Relaxed structures from a DFT study of Sn on B's site at the coherent twin boundary on (111) in BN (F-43m)

They can include metastable forms and reference structures, such as a clean host or a free molecule. Learned potentials proposed many of the starting structures, and made any amorphous part.

A guest at one site (B191N192Sn, charge +1), relaxed in r2SCAN:
384
Lattice="7.6573 -4.4209 0 0 8.8419 0 0 0 33.382" pbc="T T T"
N 6.38 -2.21 1.523
N 0.002 0.001 1.52
N 2.553 0 1.523
N 5.103 0.001 1.52
N 1.277 2.21 1.523
N 3.828 2.21 1.523
N 6.382 2.211 1.523
N -0.001 4.421 1.523
N 2.553 4.419 1.52
N 5.106 4.421 1.523
N 1.276 6.63 1.523
N 3.829 6.63 1.523
B 5.105 -2.947 2.035
B 1.276 -0.737 2.032
B 3.829 -0.737 2.032
B 6.377 -0.735 2.031
B 0 1.474 2.032
B 2.553 1.473 2.033
B 5.105 1.474 2.032
B 1.276 3.684 2.032
B 3.829 3.684 2.032
B 6.385 3.686 2.031
B 0 5.894 2.035
B 2.553 5.889 2.031
N 5.105 -2.947 3.61
N 1.278 -0.738 3.605
N 3.827 -0.738 3.605
N 6.372 -0.732 3.599
N 0 1.475 3.605
N 2.553 1.473 3.611
N 5.105 1.475 3.605
N 1.274 3.683 3.605
N 3.831 3.683 3.605
N 6.39 3.689 3.599
N 0 5.894 3.61
N 2.553 5.884 3.599
B 6.385 -3.681 4.117
B 5.1 -1.473 4.117
B 7.641 -1.465 4.101
B 1.275 0.736 4.115
B 3.83 0.736 4.115
B 6.378 0.74 4.117
B 2.553 2.948 4.115
B 5.121 2.956 4.101
B 1.275 5.153 4.117
B 3.83 5.153 4.117
B 2.553 7.35 4.101
B 0.005 7.369 4.117
N 6.387 -3.676 5.697
N 5.095 -1.473 5.697
N 7.624 -1.455 5.656
N 1.274 0.735 5.702
N 3.831 0.735 5.702
N 6.376 0.745 5.697
N 2.553 2.95 5.702
N 5.138 2.966 5.656
N 1.272 5.149 5.697
N 3.833 5.149 5.697
N 2.553 7.33 5.656
N 0.01 7.369 5.697
B 6.362 -2.202 6.207
B 2.553 -0.069 6.157
B 0.001 0 6.216
B 5.104 0 6.216
B 7.641 0.012 6.207
B 1.217 2.245 6.157
B 3.888 2.245 6.157
B 6.4 2.219 6.207
B 2.553 4.42 6.216
B 5.122 4.433 6.207
B 1.274 6.61 6.207
B 3.831 6.61 6.207
N 2.552 -0.294 7.69
N 1.022 2.357 7.69
N 4.083 2.357 7.69
N 6.329 -2.195 7.796
N 0.012 0.007 7.795
N 5.093 0.007 7.795
N 7.618 0.037 7.796
N 6.433 2.226 7.796
N 2.552 4.407 7.795
N 5.145 4.458 7.796
N 1.264 6.578 7.796
N 3.841 6.578 7.796
B 5.105 -2.948 8.327
B 7.568 -2.919 8.314
B 3.848 -0.829 8.314
B 6.361 -0.725 8.33
B 5.194 1.502 8.314
B 1.207 3.746 8.314
B 3.898 3.746 8.314
B 6.401 3.695 8.33
B 0 5.894 8.327
B 2.552 5.871 8.33
B 1.257 8.013 8.314
Sn 2.553 1.473 8.357
N 5.105 -2.948 9.915
N 1.283 -0.741 9.913
N 3.822 -0.741 9.913
N 6.374 -0.733 9.911
N 0 1.481 9.913
N 5.105 1.481 9.913
N 1.27 3.68 9.913
N 3.835 3.68 9.913
N 6.388 3.688 9.911
N 0 5.894 9.915
N 2.552 5.886 9.911
N 2.552 1.473 10.241
B 0 0 10.445
B 5.105 0 10.445
B 2.552 4.42 10.445
B 6.373 -2.204 10.451
B 2.552 -0.042 10.542
B 7.647 0.004 10.451
B 1.24 2.231 10.542
B 3.865 2.231 10.542
B 6.39 2.217 10.451
B 5.115 4.425 10.451
B 1.278 6.62 10.451
B 3.827 6.62 10.451
N 6.377 -2.207 12.008
N 0.003 0.001 12.004
N 5.102 0.001 12.004
N 7.652 0.001 12.008
N 6.385 2.214 12.008
N 2.552 4.417 12.004
N 5.11 4.422 12.008
N 1.278 6.625 12.008
N 3.827 6.625 12.008
N 2.552 -0.032 12.062
N 1.249 2.226 12.062
N 3.856 2.226 12.062
B 6.382 -3.681 12.536
B 5.102 -1.475 12.536
B 6.38 0.74 12.536
B 1.274 5.155 12.536
B 3.831 5.155 12.536
B 0.003 7.367 12.536
B 7.641 -1.465 12.562
B 1.267 0.731 12.564
B 3.838 0.731 12.564
B 2.552 2.957 12.564
B 5.121 2.956 12.562
B 2.552 7.349 12.562
N 6.383 -3.683 14.09
N 5.103 -1.474 14.09
N 7.648 -1.469 14.105
N 1.273 0.735 14.104
N 3.832 0.735 14.104
N 6.38 0.738 14.09
N 2.552 2.95 14.104
N 5.114 2.952 14.105
N 1.275 5.155 14.09
N 3.829 5.155 14.09
N 0.002 7.368 14.09
N 2.552 7.357 14.105
B 5.105 -2.948 14.618
B 7.653 -2.946 14.626
B 3.829 -0.742 14.626
B 6.376 -0.735 14.625
B 2.552 1.473 14.627
B 5.109 1.475 14.626
B 1.273 3.686 14.626
B 3.832 3.686 14.626
B 6.386 3.686 14.625
B 0 5.894 14.618
B 2.552 5.889 14.625
B 1.276 8.1 14.626
N 5.105 -2.948 16.171
N 7.656 -2.947 16.175
N 3.829 -0.739 16.175
N 6.378 -0.735 16.174
N 2.552 1.473 16.175
N 5.106 1.474 16.175
N 1.275 3.684 16.175
N 3.83 3.684 16.175
N 6.384 3.685 16.174
N 0 5.894 16.171
N 2.552 5.891 16.174
N 1.276 8.103 16.175
B 6.38 -2.21 16.699
B 0 0 16.701
B 2.552 -0.001 16.7
B 5.104 0 16.701
B 7.656 0 16.699
B 1.275 2.211 16.7
B 3.83 2.211 16.7
B 6.382 2.211 16.699
B 2.552 4.42 16.701
B 5.106 4.421 16.699
B 1.276 6.629 16.699
B 3.829 6.629 16.699
N 6.38 -2.211 18.251
N 0 0 18.252
N 2.552 -0.001 18.251
N 5.104 0 18.252
N 1.276 2.21 18.251
N 3.829 2.21 18.251
N 6.382 2.21 18.251
N -0.001 4.421 18.251
N 2.552 4.42 18.252
N 5.105 4.421 18.251
N 1.276 6.63 18.251
N 3.829 6.63 18.251
B 6.381 -3.684 18.775
B 2.552 -1.475 18.775
B 5.105 -1.474 18.775
B 1.276 0.736 18.775
B 3.829 0.736 18.775
B 6.381 0.737 18.775
B 0 2.947 18.775
B 2.552 2.947 18.775
B 5.105 2.947 18.775
B 1.276 5.157 18.775
B 3.829 5.157 18.775
B 0 7.368 18.775
N 6.381 -3.684 20.329
N 2.552 -1.474 20.328
N 5.105 -1.474 20.329
N 1.276 0.737 20.329
N 3.829 0.737 20.329
N 6.381 0.737 20.329
N 0 2.947 20.328
N 2.552 2.947 20.329
N 5.105 2.947 20.328
N 1.276 5.157 20.329
N 3.829 5.157 20.329
N 0 7.368 20.329
B 5.105 -2.948 20.851
B 1.276 -0.737 20.851
B 3.829 -0.737 20.851
B 6.381 -0.737 20.851
B 0 1.473 20.851
B 2.552 1.473 20.851
B 5.105 1.473 20.851
B 1.276 3.684 20.851
B 3.829 3.684 20.851
B 6.381 3.684 20.851
B 0 5.894 20.851
B 2.552 5.894 20.851
N 5.105 -2.948 22.407
N 1.276 -0.737 22.407
N 3.829 -0.737 22.407
N 6.381 -0.737 22.407
N 0 1.473 22.407
N 2.552 1.473 22.407
N 5.105 1.473 22.407
N 1.276 3.684 22.407
N 3.829 3.684 22.407
N 6.381 3.684 22.407
N 0 5.894 22.407
N 2.552 5.894 22.407
B 3.829 -2.211 22.927
B 6.381 -2.211 22.927
B 0 0 22.927
B 2.552 0 22.927
B 5.105 0 22.927
B 1.276 2.21 22.927
B 3.829 2.21 22.927
B 6.381 2.21 22.927
B 0 4.421 22.927
B 2.552 4.421 22.927
B 5.105 4.421 22.927
B 1.276 6.631 22.927
N 3.829 -2.211 24.485
N 6.381 -2.211 24.485
N 0 0 24.485
N 2.552 0 24.485
N 5.105 0 24.485
N 1.276 2.21 24.485
N 3.829 2.21 24.485
N 6.381 2.21 24.485
N 0 4.421 24.485
N 2.552 4.421 24.485
N 5.105 4.421 24.485
N 1.276 6.631 24.485
B 6.381 -3.684 25.008
B 2.552 -1.474 25.008
B 5.105 -1.474 25.008
B 1.276 0.737 25.008
B 3.829 0.737 25.008
B 6.381 0.737 25.008
B 0 2.947 25.008
B 2.552 2.947 25.008
B 5.105 2.947 25.008
B 1.276 5.157 25.008
B 3.829 5.157 25.008
B 0 7.368 25.008
N 6.381 -3.684 26.581
N 2.552 -1.474 26.581
N 5.105 -1.474 26.581
N 1.276 0.737 26.581
N 3.829 0.737 26.581
N 6.381 0.737 26.581
N 0 2.947 26.581
N 2.552 2.947 26.581
N 5.105 2.947 26.581
N 1.276 5.158 26.581
N 3.829 5.158 26.581
N 0 7.368 26.581
B 3.829 -2.211 27.1
B 6.381 -2.211 27.1
B 0 0 27.1
B 2.552 0 27.1
B 5.105 0 27.1
B 1.276 2.21 27.1
B 3.829 2.21 27.1
B 6.381 2.21 27.1
B 0 4.421 27.1
B 2.552 4.421 27.1
B 5.105 4.421 27.1
B 1.276 6.631 27.1
N 3.829 -2.211 28.662
N 6.381 -2.211 28.662
N 0 0 28.662
N 2.552 0 28.662
N 5.105 0 28.662
N 1.276 2.21 28.662
N 3.829 2.21 28.662
N 6.381 2.21 28.662
N 0 4.421 28.662
N 2.552 4.421 28.662
N 5.105 4.421 28.662
N 1.276 6.631 28.662
B 5.105 -2.947 29.177
B 1.276 -0.737 29.177
B 3.829 -0.737 29.177
B 6.381 -0.737 29.177
B 0 1.473 29.177
B 2.552 1.473 29.177
B 5.105 1.473 29.177
B 1.276 3.684 29.177
B 3.829 3.684 29.177
B 6.381 3.684 29.177
B 0 5.894 29.177
B 2.552 5.894 29.177
N 5.105 -2.947 30.742
N 1.276 -0.737 30.742
N 3.829 -0.737 30.742
N 6.381 -0.737 30.742
N 0 1.474 30.742
N 2.552 1.473 30.742
N 5.105 1.474 30.742
N 1.276 3.684 30.742
N 3.829 3.684 30.742
N 6.381 3.684 30.742
N 0 5.894 30.742
N 2.552 5.894 30.742
B 6.381 -3.684 31.256
B 2.553 -1.474 31.256
B 5.105 -1.474 31.256
B 1.276 0.737 31.255
B 3.829 0.737 31.255
B 6.381 0.737 31.256
B 0 2.947 31.256
B 2.553 2.947 31.255
B 5.105 2.947 31.256
B 1.276 5.158 31.256
B 3.829 5.158 31.256
B 0 7.368 31.256
N 6.381 -3.684 32.823
N 2.553 -1.474 32.824
N 5.105 -1.474 32.823
N 1.277 0.737 32.822
N 3.828 0.737 32.822
N 6.381 0.737 32.823
N 0 2.947 32.824
N 2.553 2.947 32.822
N 5.105 2.947 32.824
N 1.276 5.157 32.823
N 3.829 5.157 32.823
N 0 7.368 32.823
B 3.829 -2.211 33.335
B 6.381 -2.211 33.335
B 0.001 0 33.334
B 2.553 0 33.335
B 5.104 0 33.334
B 1.276 2.21 33.335
B 3.829 2.21 33.335
B 6.381 2.21 33.335
B 0 4.421 33.335
B 2.553 4.42 33.334
B 5.105 4.421 33.335
B 1.276 6.631 33.335

A guest at one site (B191N192Sn, charge +1), relaxed in r2SCAN:
384
Lattice="7.6573 -4.4209 0 0 8.8419 0 0 0 33.382" pbc="T T T"
N 3.829 -2.211 1.527
N 6.381 -2.211 1.527
N 0 0 1.528
N 2.552 0 1.527
N 5.105 0 1.526
N 1.276 2.21 1.527
N 3.828 2.21 1.527
N 6.381 2.211 1.527
N 0 4.421 1.527
N 2.552 4.421 1.526
N 5.105 4.421 1.527
N 1.276 6.632 1.527
B 5.105 -2.948 2.039
B 1.276 -0.737 2.039
B 3.828 -0.737 2.038
B 6.381 -0.737 2.038
B 0 1.473 2.039
B 2.552 1.473 2.039
B 5.105 1.474 2.038
B 1.276 3.684 2.038
B 3.829 3.684 2.038
B 6.381 3.684 2.039
B 0 5.895 2.039
B 2.552 5.895 2.038
N 5.105 -2.948 3.61
N 1.276 -0.737 3.611
N 3.828 -0.736 3.607
N 6.381 -0.737 3.607
N 0 1.473 3.611
N 2.552 1.473 3.61
N 5.105 1.474 3.607
N 1.276 3.684 3.607
N 3.829 3.684 3.607
N 6.381 3.684 3.611
N 0 5.895 3.61
N 2.552 5.895 3.607
B 6.382 -3.685 4.122
B 2.553 -1.474 4.118
B 5.103 -1.473 4.117
B 1.275 0.736 4.122
B 3.83 0.738 4.117
B 6.381 0.735 4.117
B 0 2.948 4.118
B 2.554 2.948 4.117
B 5.104 2.947 4.118
B 1.276 5.156 4.117
B 3.827 5.159 4.117
B 0 7.369 4.122
N 6.381 -3.684 5.7
N 2.554 -1.475 5.69
N 5.101 -1.472 5.687
N 1.276 0.737 5.7
N 3.832 0.739 5.687
N 6.381 0.733 5.687
N 0 2.949 5.69
N 2.556 2.949 5.687
N 5.103 2.946 5.69
N 1.276 5.154 5.687
N 3.825 5.16 5.687
N 0 7.368 5.7
B 3.828 -2.21 6.202
B 6.374 -2.203 6.195
B 0 0 6.211
B 2.562 0.002 6.195
B 5.105 0 6.199
B 1.283 2.218 6.195
B 3.829 2.211 6.202
B 6.378 2.201 6.195
B 0 4.421 6.202
B 2.552 4.421 6.199
B 5.095 4.423 6.195
B 1.279 6.622 6.195
N 3.833 -2.213 7.783
N 6.369 -2.192 7.76
N 0 0 7.827
N 2.574 0.001 7.76
N 5.105 0 7.774
N 1.288 2.229 7.76
N 3.825 2.208 7.783
N 6.371 2.191 7.76
N 0 4.426 7.783
N 2.552 4.421 7.774
N 5.083 4.422 7.76
N 1.286 6.612 7.76
B 5.105 -2.947 8.294
B 1.348 -0.779 8.251
B 3.849 -0.741 8.3
B 6.375 -0.717 8.3
B 2.552 1.474 8.294
B 5.091 1.458 8.3
B 0 1.557 8.251
B 6.309 3.642 8.251
B 1.283 3.704 8.3
B 3.808 3.679 8.3
B 0 5.895 8.294
B 2.567 5.879 8.3
N 1.545 -0.892 9.79
N 0 1.784 9.79
N 6.112 3.529 9.79
N 5.118 -2.955 9.888
N 3.884 -0.749 9.9
N 6.364 -0.683 9.9
N 5.066 1.431 9.9
N 2.539 1.466 9.888
N 1.294 3.738 9.9
N 3.773 3.672 9.9
N 0 5.91 9.888
N 2.591 5.852 9.9
B 3.847 -2.221 10.428
B 6.355 -2.12 10.415
Sn 0 0 10.419
B 2.644 -0.023 10.415
B 5.105 0 10.433
B 6.315 2.143 10.415
B 3.81 2.2 10.428
B 1.302 2.301 10.416
B 0 4.442 10.428
B 2.552 4.421 10.433
B 5.013 4.398 10.415
B 1.342 6.563 10.415
N 3.834 -2.214 11.996
N 6.385 -2.207 11.999
N 2.554 -0.005 11.999
N 5.105 0 12.004
N 1.273 2.214 11.999
N 3.823 2.207 11.996
N 6.376 2.212 11.999
N 0 4.427 11.996
N 2.552 4.421 12.004
N 5.103 4.416 11.999
N 1.281 6.632 11.999
N 0 0 12.312
B 2.559 -1.478 12.533
B 5.101 -1.47 12.535
B 3.834 0.738 12.535
B 6.38 0.731 12.535
B 5.098 2.943 12.533
B 0 2.955 12.533
B 2.556 2.951 12.535
B 1.278 5.152 12.535
B 3.823 5.159 12.535
B 6.349 -3.666 12.617
B 1.309 0.755 12.617
B 0 7.331 12.617
N 6.354 -3.669 14.14
N 2.553 -1.474 14.09
N 5.102 -1.473 14.092
N 3.831 0.739 14.092
N 6.382 0.733 14.092
N 1.303 0.752 14.14
N 0 2.948 14.09
N 2.556 2.948 14.092
N 5.104 2.947 14.09
N 1.276 5.154 14.092
N 3.826 5.16 14.092
N 0 7.337 14.14
B 5.09 -2.939 14.644
B 1.285 -0.742 14.644
B 3.829 -0.735 14.621
B 6.379 -0.738 14.621
B 0 1.484 14.644
B 2.567 1.482 14.644
B 5.107 1.472 14.621
B 1.279 3.683 14.621
B 3.828 3.686 14.621
B 6.372 3.679 14.644
B 0 5.877 14.644
B 2.551 5.893 14.621
N 5.096 -2.942 16.187
N 1.279 -0.739 16.185
N 3.828 -0.736 16.175
N 6.38 -0.738 16.175
N 0 1.477 16.185
N 2.561 1.478 16.187
N 5.106 1.474 16.175
N 1.277 3.683 16.175
N 3.829 3.685 16.175
N 6.378 3.682 16.185
N 0 5.884 16.187
N 2.551 5.894 16.175
B 3.825 -2.208 16.708
B 6.378 -2.208 16.709
B 0 0 16.709
B 2.556 0.001 16.709
B 5.105 0 16.702
B 1.279 2.213 16.709
B 3.833 2.213 16.708
B 6.381 2.206 16.709
B 0 4.416 16.708
B 2.552 4.421 16.702
B 5.101 4.422 16.709
B 1.277 6.627 16.709
N 3.826 -2.209 18.258
N 6.38 -2.21 18.258
N 0 0 18.257
N 2.554 0 18.258
N 5.105 0 18.255
N 1.277 2.211 18.258
N 3.831 2.212 18.258
N 6.381 2.209 18.258
N 0 4.418 18.258
N 2.552 4.421 18.255
N 5.104 4.421 18.258
N 1.276 6.63 18.258
B 6.38 -3.684 18.783
B 2.552 -1.474 18.784
B 5.104 -1.473 18.782
B 1.277 0.737 18.783
B 3.83 0.737 18.782
B 6.381 0.735 18.782
B 0 2.947 18.784
B 2.554 2.948 18.782
B 5.105 2.947 18.784
B 1.276 5.156 18.782
B 3.827 5.158 18.782
B 0 7.367 18.783
N 6.381 -3.684 20.335
N 2.552 -1.473 20.335
N 5.104 -1.473 20.335
N 1.276 0.737 20.335
N 3.829 0.737 20.335
N 6.381 0.736 20.335
N 0 2.947 20.335
N 2.553 2.948 20.335
N 5.105 2.947 20.335
N 1.276 5.157 20.335
N 3.828 5.158 20.335
N 0 7.368 20.335
B 5.104 -2.947 20.858
B 1.276 -0.737 20.859
B 3.828 -0.737 20.859
B 6.381 -0.737 20.859
B 0 1.473 20.859
B 2.553 1.474 20.858
B 5.105 1.474 20.859
B 1.276 3.684 20.859
B 3.829 3.684 20.859
B 6.381 3.684 20.859
B 0 5.894 20.858
B 2.552 5.894 20.859
N 5.105 -2.947 22.412
N 1.276 -0.737 22.413
N 3.829 -0.737 22.413
N 6.381 -0.737 22.413
N 0 1.473 22.413
N 2.552 1.474 22.412
N 5.105 1.474 22.413
N 1.276 3.684 22.413
N 3.829 3.684 22.413
N 6.381 3.684 22.413
N 0 5.894 22.412
N 2.552 5.894 22.413
B 3.829 -2.21 22.935
B 6.381 -2.211 22.935
B 0 0 22.935
B 2.552 0 22.935
B 5.105 0 22.935
B 1.276 2.21 22.935
B 3.829 2.21 22.935
B 6.381 2.21 22.935
B 0 4.421 22.935
B 2.552 4.421 22.935
B 5.105 4.421 22.935
B 1.276 6.631 22.935
N 3.829 -2.211 24.49
N 6.381 -2.211 24.49
N 0 0 24.491
N 2.552 0 24.49
N 5.105 0 24.49
N 1.276 2.21 24.49
N 3.829 2.21 24.49
N 6.381 2.21 24.49
N 0 4.421 24.49
N 2.552 4.421 24.49
N 5.105 4.421 24.49
N 1.276 6.631 24.49
B 6.381 -3.684 25.015
B 2.552 -1.474 25.015
B 5.105 -1.474 25.015
B 1.276 0.737 25.015
B 3.829 0.737 25.015
B 6.381 0.737 25.015
B 0 2.947 25.015
B 2.552 2.947 25.015
B 5.105 2.947 25.015
B 1.276 5.158 25.015
B 3.829 5.158 25.015
B 0 7.368 25.015
N 6.381 -3.684 26.586
N 2.552 -1.474 26.586
N 5.105 -1.474 26.586
N 1.276 0.737 26.586
N 3.829 0.737 26.586
N 6.381 0.737 26.586
N 0 2.947 26.586
N 2.552 2.947 26.586
N 5.105 2.947 26.586
N 1.276 5.158 26.586
N 3.829 5.158 26.586
N 0 7.368 26.586
B 3.829 -2.21 27.108
B 6.381 -2.21 27.108
B 0 0 27.108
B 2.552 0 27.108
B 5.105 0 27.108
B 1.276 2.21 27.108
B 3.829 2.21 27.108
B 6.381 2.21 27.108
B 0 4.421 27.108
B 2.552 4.421 27.108
B 5.105 4.421 27.108
B 1.276 6.631 27.108
N 3.829 -2.21 28.667
N 6.381 -2.21 28.667
N 0 0 28.667
N 2.552 0 28.667
N 5.105 0 28.667
N 1.276 2.21 28.667
N 3.829 2.21 28.667
N 6.381 2.21 28.667
N 0 4.421 28.667
N 2.552 4.421 28.667
N 5.105 4.421 28.667
N 1.276 6.631 28.667
B 5.105 -2.947 29.185
B 1.276 -0.737 29.185
B 3.829 -0.737 29.185
B 6.381 -0.737 29.185
B 0 1.474 29.185
B 2.552 1.474 29.185
B 5.105 1.474 29.185
B 1.276 3.684 29.185
B 3.829 3.684 29.185
B 6.381 3.684 29.185
B 0 5.895 29.185
B 2.552 5.895 29.185
N 5.105 -2.947 30.747
N 1.276 -0.737 30.747
N 3.829 -0.737 30.747
N 6.381 -0.737 30.747
N 0 1.474 30.747
N 2.552 1.474 30.747
N 5.105 1.474 30.747
N 1.276 3.684 30.747
N 3.829 3.684 30.747
N 6.381 3.684 30.747
N 0 5.895 30.747
N 2.552 5.895 30.747
B 6.381 -3.684 31.263
B 2.552 -1.474 31.263
B 5.105 -1.474 31.263
B 1.276 0.737 31.263
B 3.829 0.737 31.263
B 6.381 0.737 31.263
B 0 2.947 31.263
B 2.552 2.947 31.263
B 5.105 2.947 31.263
B 1.276 5.158 31.263
B 3.829 5.158 31.263
B 0 7.368 31.263
N 6.381 -3.684 32.828
N 2.552 -1.474 32.828
N 5.105 -1.474 32.828
N 1.276 0.737 32.828
N 3.828 0.737 32.828
N 6.381 0.737 32.828
N 0 2.947 32.828
N 2.552 2.947 32.828
N 5.105 2.947 32.828
N 1.276 5.158 32.828
N 3.829 5.158 32.828
N 0 7.368 32.828
B 3.829 -2.211 33.341
B 6.381 -2.211 33.341
B 0 0 33.342
B 2.552 0 33.341
B 5.105 0 33.341
B 1.276 2.21 33.341
B 3.828 2.21 33.341
B 6.381 2.211 33.341
B 0 4.421 33.341
B 2.552 4.421 33.341
B 5.105 4.421 33.341
B 1.276 6.632 33.341
